Relaxed surfaces of HgCd4Te5 (I-4)

Miller indices refer to the conventional cell with roughly a = 10.4 Å, c = 6.6 Å. A slab's termination, or an adsorbate's site, needn't be the most stable one. Unless it was free, the lattice is the bulk crystal's, which may come from another functional.

A (120) slab (20 Cd, 5 Hg and 25 Te atoms), relaxed in r2SCAN:
50
Lattice="6.5618 0 0 0 23.1923 0 0 0 23.6699" pbc="T T F"
Te 1.63 0.001 6.974
Te 1.598 4.636 7.008
Te 1.598 9.27 6.998
Te 1.599 13.908 6.99
Te 1.597 18.572 7.003
Cd 2.922 2.328 7.789
Cd 2.908 6.954 7.791
Cd 2.904 11.589 7.783
Hg 2.884 16.239 7.779
Cd 2.931 20.873 7.795
Hg 0.233 0 9.401
Cd 0.15 4.63 9.424
Cd 0.159 9.272 9.417
Cd 0.146 13.92 9.404
Cd 0.156 18.565 9.425
Te 5.063 6.955 9.543
Te 5.06 11.593 9.533
Te 5.06 16.242 9.529
Te 5.066 2.305 9.552
Te 5.068 20.888 9.562
Cd 3.396 2.315 11.84
Te 1.715 4.624 11.836
Hg 3.364 6.958 11.835
Te 1.715 9.292 11.833
Cd 3.396 11.601 11.83
Te 1.729 13.917 11.807
Cd 3.392 16.236 11.819
Te 1.726 18.554 11.835
Te 1.729 -0.002 11.863
Cd 3.392 20.872 11.851
Te 5.06 2.322 14.137
Te 5.063 6.96 14.127
Te 5.066 11.611 14.118
Te 5.068 16.22 14.108
Te 5.06 20.865 14.141
Cd 0.15 9.285 14.246
Cd 0.156 18.543 14.245
Cd 0.159 4.643 14.253
Hg 0.233 13.915 14.269
Cd 0.146 23.188 14.266
Cd 2.904 2.326 15.887
Cd 2.908 6.961 15.879
Cd 2.922 11.587 15.881
Cd 2.931 16.235 15.875
Hg 2.884 20.869 15.891
Te 1.599 0.007 16.68
Te 1.598 4.646 16.672
Te 1.598 9.279 16.662
Te 1.63 13.915 16.696
Te 1.597 18.536 16.667

A (312) slab (20 Cd, 5 Hg and 25 Te atoms), relaxed in r2SCAN with the first 10 atoms held:
50
Lattice="8.0345 0 0 2.6755 18.9384 0 0 0 23.6704" pbc="T T F"
Hg 0 0 11.835
Te 8.035 2.848 11.835
Cd 5.357 3.786 11.834
Te 5.352 6.625 11.841
Cd 2.676 7.577 11.837
Te 2.673 10.414 11.829
Cd 8.032 11.365 11.837
Te 8.032 14.204 11.835
Cd 5.355 15.149 11.834
Te 5.361 17.989 11.836
Te 8.144 2.914 7.007
Te 5.434 6.688 6.965
Te 2.783 10.49 7.007
Te 8.143 14.266 7.004
Te 5.447 18.074 7.008
Cd 0.365 0.268 7.804
Cd 5.733 4.044 7.777
Cd 3.034 7.84 7.785
Cd 8.407 11.617 7.797
Hg 5.75 15.428 7.79
Cd 1.285 3.757 9.424
Hg 6.587 7.501 9.385
Cd 3.974 11.327 9.419
Cd 9.32 15.102 9.425
Cd 6.631 18.904 9.425
Te 3.978 2.818 9.546
Te 9.317 17.953 9.546
Te 1.289 6.605 9.555
Te 6.656 10.376 9.556
Te 3.98 14.176 9.551
Te 3.98 2.812 14.116
Te 1.293 6.597 14.12
Te 6.644 10.398 14.12
Te 3.98 14.166 14.119
Te 9.319 17.951 14.122
Cd 1.288 3.743 14.249
Cd 6.64 7.553 14.243
Cd 9.325 15.099 14.247
Hg 3.903 11.291 14.286
Cd 6.632 18.902 14.255
Cd 0.371 0.252 15.87
Hg 5.751 4.064 15.876
Cd 3.04 7.829 15.888
Cd 8.386 11.63 15.895
Cd 5.73 15.412 15.881
Te 8.143 2.901 16.664
Te 5.458 6.711 16.661
Te 2.752 10.472 16.706
Te 8.139 14.28 16.669
Te 5.451 18.06 16.667

A (211) slab (12 Cd, 3 Hg and 15 Te atoms), relaxed in r2SCAN with the first 10 atoms held:
30
Lattice="8.0345 0 0 4.0152 11.5979 0 0 0 25.1731" pbc="T T F"
Hg 5.355 4.64 10.978
Te 8.04 3.71 11.168
Cd 8.035 0.927 11.734
Te 2.677 0.001 11.925
Cd 6.692 8.818 12.494
Te 9.368 7.885 12.676
Cd 9.371 5.106 13.252
Te 4.012 4.175 13.446
Cd 4.017 1.392 14.006
Te 6.695 0.473 14.195
Te 6.91 10.761 7.154
Te 9.583 7.036 7.864
Hg 4.527 11.005 8.235
Cd 7.21 8.268 8.468
Te 4.195 3.423 8.645
Cd 1.77 4.614 9.221
Cd 3.759 0.804 9.415
Te 10.455 11.123 9.819
Cd 10.627 8.238 10.201
Te 5.355 7.477 10.359
Te 5.316 8.206 14.867
Hg 10.718 9.275 14.974
Cd 8.551 1.963 15.692
Te 8.02 4.695 15.7
Cd 5.222 5.403 15.802
Cd 7.025 9.849 16.309
Te 2.913 1.004 16.586
Cd 9.93 6.191 17.251
Te 9.415 8.933 17.392
Te 4.067 4.941 18.194

A (130) slab (32 Cd, 8 Hg and 40 Te atoms), relaxed in r2SCAN with the first 30 atoms held:
80
Lattice="13.1235 0 0 3.2809 16.3995 0 0 0 27.4996" pbc="T T F"
Cd 6.564 4.592 11.454
Cd 13.126 4.592 11.454
Te 4.925 6.888 11.776
Te 11.487 6.888 11.776
Cd 6.559 9.184 12.11
Cd 13.121 9.184 12.11
Te 4.921 11.48 12.438
Te 11.483 11.48 12.438
Cd 6.559 13.775 12.766
Cd 13.121 13.775 12.766
Te 4.925 16.071 13.101
Te 11.487 16.071 13.101
Cd 3.283 1.968 13.423
Cd 9.845 1.968 13.423
Te 1.636 4.257 13.75
Te 8.198 4.257 13.75
Hg 3.281 6.56 14.078
Hg 9.843 6.56 14.078
Te 8.198 8.862 14.407
Te 14.76 8.862 14.407
Cd 3.283 11.152 14.734
Cd 9.845 11.152 14.734
Te 8.206 13.448 15.056
Te 14.768 13.448 15.056
Cd 3.278 15.744 15.39
Cd 9.84 15.744 15.39
Te 4.921 1.64 15.718
Te 11.483 1.64 15.718
Cd 6.559 3.936 16.046
Cd 13.121 3.936 16.046
Te 11.67 7.172 7.041
Hg 11.856 9.719 7.635
Te 4.698 12.241 7.711
Te 11.138 12.319 7.656
Te 8.073 0.26 8.249
Te 1.477 0.424 8.275
Hg 6.586 10.65 8.623
Cd 12.712 14.306 8.823
Cd 6.039 14.46 8.815
Te 1.423 4.874 9.008
Te 7.975 4.858 9.013
Cd 10.121 6.638 9.238
Cd 9.303 2.482 9.384
Cd 2.826 2.558 9.476
Te 14.581 9.513 9.685
Te 8.425 9.277 9.932
Cd 2.71 7.067 10.059
Cd 9.878 11.764 10.123
Cd 3.212 11.63 10.151
Te 8.212 14.078 10.503
Te 14.851 14.067 10.538
Hg 0.104 0.053 10.697
Hg 10 16.377 10.677
Te 11.475 2.273 11.134
Te 4.981 2.231 11.18
Te 4.946 6.262 16.344
Te 11.502 6.276 16.367
Cd 6.619 8.532 16.776
Cd 13.162 8.567 16.787
Te 4.955 10.851 16.998
Te 11.517 10.916 17.009
Hg 6.59 13.18 17.4
Cd 2.746 1.591 17.469
Hg 13.293 13.25 17.477
Te 11.683 15.658 17.561
Te 4.882 15.432 17.738
Cd 2.76 6.035 18.048
Cd 9.314 5.973 18.073
Cd 10.148 1.834 18.294
Te 7.983 3.611 18.465
Te 1.373 3.694 18.533
Cd 9.357 10.443 18.685
Cd 2.789 10.611 18.73
Cd 9.919 14.2 18.884
Te 7.992 8.136 19.205
Te 14.601 8.22 19.182
Cd 15.718 15.315 19.514
Te 8.017 12.646 19.853
Te 14.609 12.772 19.88
Te 11.535 1.212 20.534
